Relaxed structures: Fm-3m SrSe(100) on Pm-3m Na3OCl(100)

5 cells of SrSe(100) on 5 of Na3OCl(100), with [03-1] along [012]; the film is strained by +0.3% and +0.3% in the plane and +0.2% along its normal. The learned potential PET-MAD placed the film on the substrate, for up to three pairs of terminations. DFT then relaxed up to 6 Å on each side of the interface, with the rest of the substrate held and the rest of the film rigid, and the same atoms of each slab alone.

The interface (25 Cl, 75 Na, 25 O, 30 Se and 30 Sr atoms), relaxed in r2SCAN+rVV10:
185
Lattice="4.4327 8.8654 0 -8.8654 4.4327 0 0 0 51.84" pbc="T T F"
Na -2.216 2.217 6.739
Na -6.649 6.65 6.739
Na -2.216 6.65 6.739
Na 2.217 6.65 6.739
Na -2.216 11.082 6.739
Cl -4.441 4.435 6.845
Cl -0.008 4.435 6.845
Cl -4.441 8.867 6.845
Cl -0.008 8.867 6.845
Cl 4.425 8.867 6.845
Na -4.434 2.222 8.931
O -2.217 2.218 8.916
Na -0.001 2.222 8.931
Na -6.661 4.434 8.936
Na -2.228 4.434 8.936
Na 2.204 4.435 8.936
O -6.65 6.651 8.916
Na -4.434 6.655 8.931
O -2.217 6.651 8.916
Na -0.001 6.655 8.931
O 2.216 6.651 8.916
Na -2.228 8.867 8.936
Na 2.204 8.867 8.936
Na -4.434 11.087 8.931
O -2.217 11.084 8.916
Cl -0.004 0.008 11.141
Na -2.222 2.21 11.136
Cl -4.436 4.44 11.141
Cl -0.004 4.44 11.141
Na -6.655 6.643 11.136
Na -2.222 6.643 11.136
Na 2.211 6.643 11.136
Cl -4.436 8.873 11.141
Cl -0.004 8.873 11.141
Na -2.222 11.075 11.136
Na -4.433 2.216 13.349
O -2.216 2.216 13.349
Na 0 2.216 13.349
Na -6.649 4.433 13.349
Na -2.216 4.433 13.349
Na 2.216 4.433 13.349
O -6.649 6.649 13.349
Na -4.433 6.649 13.349
O -2.216 6.649 13.349
Na 0 6.649 13.349
O 2.216 6.649 13.349
Na -2.216 8.865 13.349
Na 2.216 8.865 13.349
Na -4.433 11.082 13.349
O -2.216 11.082 13.349
Cl 0 0 15.565
Na -2.216 2.216 15.565
Cl -4.433 4.433 15.565
Cl 0 4.433 15.565
Na -6.649 6.649 15.565
Na -2.216 6.649 15.565
Na 2.216 6.649 15.565
Cl -4.433 8.865 15.565
Cl 0 8.865 15.565
Na -2.216 11.082 15.565
Na -4.433 2.216 17.781
O -2.216 2.216 17.781
Na 0 2.216 17.781
Na -6.649 4.433 17.781
Na -2.216 4.433 17.781
Na 2.216 4.433 17.781
O -6.649 6.649 17.781
Na -4.433 6.649 17.781
O -2.216 6.649 17.781
Na 0 6.649 17.781
O 2.216 6.649 17.781
Na -2.216 8.865 17.781
Na 2.216 8.865 17.781
Na -4.433 11.082 17.781
O -2.216 11.082 17.781
Cl 0 0 19.998
Na -2.216 2.216 19.998
Cl -4.433 4.433 19.998
Cl 0 4.433 19.998
Na -6.649 6.649 19.998
Na -2.216 6.649 19.998
Na 2.216 6.649 19.998
Cl -4.433 8.865 19.998
Cl 0 8.865 19.998
Na -2.216 11.082 19.998
Na -4.433 2.216 22.214
O -2.216 2.216 22.214
Na 0 2.216 22.214
Na -6.649 4.433 22.214
Na -2.216 4.433 22.214
Na 2.216 4.433 22.214
O -6.649 6.649 22.214
Na -4.433 6.649 22.214
O -2.216 6.649 22.214
Na 0 6.649 22.214
O 2.216 6.649 22.214
Na -2.216 8.865 22.214
Na 2.216 8.865 22.214
Na -4.433 11.082 22.214
O -2.216 11.082 22.214
Cl -0.215 4.485 24.295
Na -6.576 6.096 24.308
Cl -4.185 9.068 24.349
Cl -4.415 4.246 24.431
Na -2.27 6.625 24.428
Na 2.112 6.946 24.439
Cl 4.347 8.805 24.414
Na -2.181 11.189 24.531
Na -2.146 2.21 24.552
Cl 0.132 8.991 24.713
Na -6.67 8.809 25.495
O -6.473 6.842 26.261
Na -4.511 10.996 26.527
O 2.155 6.238 26.645
O -2.266 6.734 26.59
Na 0.281 2.286 26.717
Na -0.081 6.425 26.725
Na -4.398 7.214 26.683
Na -2.142 4.495 26.84
Na -2.234 8.995 26.788
O -1.961 2.181 26.942
Na -4.363 2.299 26.875
Na -6.391 4.723 26.897
Na 2.282 8.718 26.883
O -2.341 11.344 26.904
Sr 2.212 4.967 28.935
Sr -1.427 2.133 29.405
Se -3.59 8.756 29.414
Sr -2.98 11.782 29.369
Se -0.844 5.227 29.473
Se -7.098 6.048 29.457
Se 2.651 7.956 29.571
Se -4.416 2.602 29.657
Sr -3.96 5.724 29.737
Sr -0.457 8.304 29.811
Se 2.217 4.792 32.587
Sr -0.829 5.172 32.647
Sr -7.13 6.131 32.579
Sr 2.703 7.874 32.645
Sr -3.614 8.823 32.642
Se -3.082 11.87 32.626
Se -1.347 2.123 32.651
Sr -4.429 2.584 32.711
Se -3.967 5.699 32.69
Se -0.47 8.319 32.718
Sr -1.33 2.128 35.771
Se -4.433 2.571 35.771
Sr 2.216 4.788 35.771
Se -0.886 5.231 35.771
Sr -3.989 5.674 35.771
Se -7.092 6.117 35.771
Se 2.66 7.89 35.771
Sr -0.443 8.334 35.771
Se -3.546 8.777 35.771
Sr -3.103 11.88 35.771
Se -1.33 2.128 38.902
Sr -4.433 2.571 38.902
Se 2.216 4.788 38.902
Sr -0.886 5.231 38.902
Se -3.989 5.674 38.902
Sr -7.092 6.117 38.902
Sr 2.66 7.89 38.902
Se -0.443 8.334 38.902
Sr -3.546 8.777 38.902
Se -3.103 11.88 38.902
Sr -1.323 2.132 42.035
Se -4.43 2.574 42.01
Sr 2.224 4.792 42.035
Se -0.884 5.233 42.01
Sr -3.982 5.678 42.035
Se -7.09 6.12 42.01
Se 2.662 7.893 42.01
Sr -0.436 8.338 42.035
Se -3.543 8.78 42.01
Sr -3.096 11.884 42.035
Sr -4.429 2.574 45.068
Sr -0.883 5.233 45.068
Sr -7.089 6.12 45.068
Sr 2.663 7.893 45.068
Sr -3.543 8.78 45.068
Se -1.327 2.131 45.15
Se 2.22 4.791 45.15
Se -3.986 5.677 45.15
Se -0.44 8.337 45.15
Se -3.1 11.883 45.15

The strained slab of Fm-3m SrSe(100) alone (30 Se and 30 Sr atoms), relaxed in r2SCAN+rVV10:
60
Lattice="4.4327 8.8654 0 -8.8654 4.4327 0 0 0 28.8" pbc="T T F"
Se -4.434 2.567 6.587
Se -0.887 5.226 6.587
Se -7.093 6.113 6.587
Se 2.659 7.886 6.587
Se -3.547 8.773 6.587
Sr -1.33 2.123 6.669
Sr 2.216 4.782 6.669
Sr -3.99 5.669 6.669
Sr -0.444 8.328 6.669
Sr -3.103 11.874 6.669
Se -1.333 2.123 9.727
Sr -4.434 2.565 9.701
Se 2.214 4.782 9.727
Sr -0.888 5.225 9.701
Se -3.992 5.669 9.727
Sr -7.094 6.111 9.701
Sr 2.658 7.884 9.701
Se -0.446 8.328 9.727
Sr -3.548 8.771 9.701
Se -3.106 11.874 9.727
Sr -1.334 2.12 12.834
Se -4.437 2.564 12.834
Sr 2.212 4.78 12.834
Se -0.891 5.223 12.834
Sr -3.994 5.667 12.834
Se -7.097 6.11 12.834
Se 2.655 7.883 12.834
Sr -0.447 8.326 12.834
Se -3.55 8.77 12.834
Sr -3.107 11.873 12.834
Se -1.334 2.12 15.965
Sr -4.437 2.564 15.965
Se 2.212 4.78 15.965
Sr -0.891 5.223 15.965
Se -3.994 5.667 15.965
Sr -7.097 6.11 15.965
Sr 2.655 7.883 15.965
Se -0.447 8.326 15.965
Sr -3.55 8.77 15.965
Se -3.107 11.873 15.965
Sr -1.327 2.125 19.098
Se -4.434 2.566 19.073
Sr 2.219 4.784 19.098
Se -0.888 5.226 19.073
Sr -3.986 5.671 19.098
Se -7.094 6.113 19.073
Se 2.658 7.886 19.073
Sr -0.44 8.33 19.098
Se -3.548 8.772 19.073
Sr -3.1 11.877 19.098
Sr -4.433 2.567 22.131
Sr -0.887 5.226 22.131
Sr -7.093 6.113 22.131
Sr 2.659 7.886 22.131
Sr -3.547 8.772 22.131
Se -1.331 2.124 22.213
Se 2.215 4.784 22.213
Se -3.99 5.67 22.213
Se -0.444 8.33 22.213
Se -3.104 11.876 22.213

The interface (25 Cl, 75 Na, 25 O, 30 Se and 30 Sr atoms), relaxed in r2SCAN+rVV10:
185
Lattice="4.4327 8.8654 0 -8.8654 4.4327 0 0 0 51.84" pbc="T T F"
Na -4.432 2.216 6.689
O -2.22 2.216 6.725
Na 0.001 2.216 6.689
Na -6.647 4.433 6.687
Na -2.214 4.433 6.687
O -6.653 6.649 6.725
Na -4.432 6.649 6.689
O -2.22 6.649 6.725
Na 0.001 6.649 6.689
O 2.213 6.649 6.725
Na -6.647 8.866 6.687
Na -2.214 8.866 6.687
Na 2.219 8.866 6.687
Na -4.432 11.082 6.689
O -2.22 11.081 6.725
Cl -0.008 0.006 8.887
Na -2.221 2.211 8.937
Cl -4.441 4.439 8.887
Cl -0.008 4.439 8.887
Na -6.654 6.644 8.937
Na -2.221 6.644 8.937
Na 2.211 6.644 8.937
Cl -4.441 8.871 8.887
Cl -0.008 8.871 8.887
Na -2.221 11.077 8.937
Na -4.433 2.216 11.156
O -2.216 2.216 11.156
Na 0 2.216 11.156
Na -6.649 4.433 11.156
Na -2.216 4.433 11.156
Na 2.216 4.433 11.156
O -6.649 6.649 11.156
Na -4.433 6.649 11.156
O -2.216 6.649 11.156
Na 0 6.649 11.156
O 2.216 6.649 11.156
Na -2.216 8.865 11.156
Na 2.216 8.865 11.156
Na -4.433 11.082 11.156
O -2.216 11.082 11.156
Cl 0 0 13.372
Na -2.216 2.216 13.372
Cl -4.433 4.433 13.372
Cl 0 4.433 13.372
Na -6.649 6.649 13.372
Na -2.216 6.649 13.372
Na 2.216 6.649 13.372
Cl -4.433 8.865 13.372
Cl 0 8.865 13.372
Na -2.216 11.082 13.372
Na -4.433 2.216 15.588
O -2.216 2.216 15.588
Na 0 2.216 15.588
Na -6.649 4.433 15.588
Na -2.216 4.433 15.588
Na 2.216 4.433 15.588
O -6.649 6.649 15.588
Na -4.433 6.649 15.588
O -2.216 6.649 15.588
Na 0 6.649 15.588
O 2.216 6.649 15.588
Na -2.216 8.865 15.588
Na 2.216 8.865 15.588
Na -4.433 11.082 15.588
O -2.216 11.082 15.588
Cl 0 0 17.805
Na -2.216 2.216 17.805
Cl -4.433 4.433 17.805
Cl 0 4.433 17.805
Na -6.649 6.649 17.805
Na -2.216 6.649 17.805
Na 2.216 6.649 17.805
Cl -4.433 8.865 17.805
Cl 0 8.865 17.805
Na -2.216 11.082 17.805
Na -4.433 2.216 20.021
O -2.216 2.216 20.021
Na 0 2.216 20.021
Na -6.649 4.433 20.021
Na -2.216 4.433 20.021
Na 2.216 4.433 20.021
O -6.649 6.649 20.021
Na -4.433 6.649 20.021
O -2.216 6.649 20.021
Na 0 6.649 20.021
O 2.216 6.649 20.021
Na -2.216 8.865 20.021
Na 2.216 8.865 20.021
Na -4.433 11.082 20.021
O -2.216 11.082 20.021
Na -2.077 2.1 22.225
Cl -0.05 4.406 22.22
Cl -8.838 4.472 22.198
Cl -4.425 4.456 22.166
Na -6.744 6.765 22.227
Na -2.125 6.765 22.232
Cl -4.409 8.825 22.212
Cl -0.051 8.919 22.197
Na -2.32 10.93 22.221
Na 2.212 6.638 22.286
Na -4.397 2.323 24.127
Na -6.585 4.393 24.118
Na -2.304 4.472 24.16
Na -4.474 6.518 24.194
O -2.237 2.305 24.44
O -6.638 6.556 24.443
O -2.128 11.1 24.435
Na -0.002 2.227 24.499
O -2.303 6.635 24.453
O 2.217 6.647 24.487
Na -2.222 8.866 24.497
Na -0.032 6.423 24.644
Na -6.43 8.829 24.645
Na 1.996 8.901 24.636
Na -4.397 11.282 24.631
Cl -4.428 4.44 26.506
Na -2.001 2.838 26.643
Na -6.88 5.998 26.643
Cl 3.761 9.179 26.649
Na -1.565 10.869 26.634
Cl 0.675 4.125 26.655
Na 2.217 6.658 26.745
Na -2.842 6.881 26.66
Cl -0.292 8.201 26.657
Cl -4.122 9.537 26.651
Se -1.399 3.962 29.523
Se -7.454 4.915 29.522
Se -3.945 7.466 29.526
Se -0.468 10.279 29.526
Sr 1.712 3.606 29.572
Sr -4.425 4.439 29.609
Se 2.226 6.655 29.611
Sr -0.82 7.169 29.58
Sr 2.74 9.703 29.581
Sr -3.59 10.574 29.578
Se 1.771 3.559 32.647
Sr -1.338 3.991 32.64
Sr -7.513 4.887 32.644
Sr -3.979 7.524 32.642
Sr -0.441 10.215 32.64
Se -3.548 10.636 32.65
Se -1.757 0.885 32.651
Se -4.428 4.439 32.697
Sr 2.226 6.653 32.688
Se -0.873 7.107 32.651
Sr -1.768 0.892 35.774
Se -1.325 3.995 35.774
Sr -4.428 4.438 35.774
Se -7.531 4.881 35.774
Se 2.221 6.654 35.774
Sr -0.882 7.098 35.774
Se -3.985 7.541 35.774
Sr -7.088 7.984 35.774
Se -0.439 10.201 35.774
Sr -3.541 10.644 35.774
Se -1.768 0.892 38.904
Sr -1.325 3.995 38.904
Se -4.428 4.438 38.904
Sr -7.531 4.881 38.904
Sr 2.221 6.654 38.904
Se -0.882 7.098 38.904
Sr -3.985 7.541 38.904
Se -7.088 7.984 38.904
Sr -0.439 10.201 38.904
Se -3.541 10.644 38.904
Sr -1.761 0.896 42.038
Se -1.322 3.997 42.013
Sr -4.421 4.442 42.038
Se -7.528 4.884 42.013
Se 2.224 6.657 42.013
Sr -0.875 7.102 42.038
Se -3.982 7.543 42.013
Sr -7.08 7.988 42.038
Se -0.436 10.203 42.013
Sr -3.534 10.648 42.038
Sr -1.322 3.997 45.071
Sr -7.527 4.884 45.071
Sr 2.225 6.657 45.071
Sr -3.981 7.544 45.071
Sr -0.435 10.203 45.071
Se -1.765 0.895 45.153
Se -4.425 4.441 45.153
Se -0.879 7.101 45.153
Se -7.084 7.987 45.153
Se -3.538 10.647 45.153
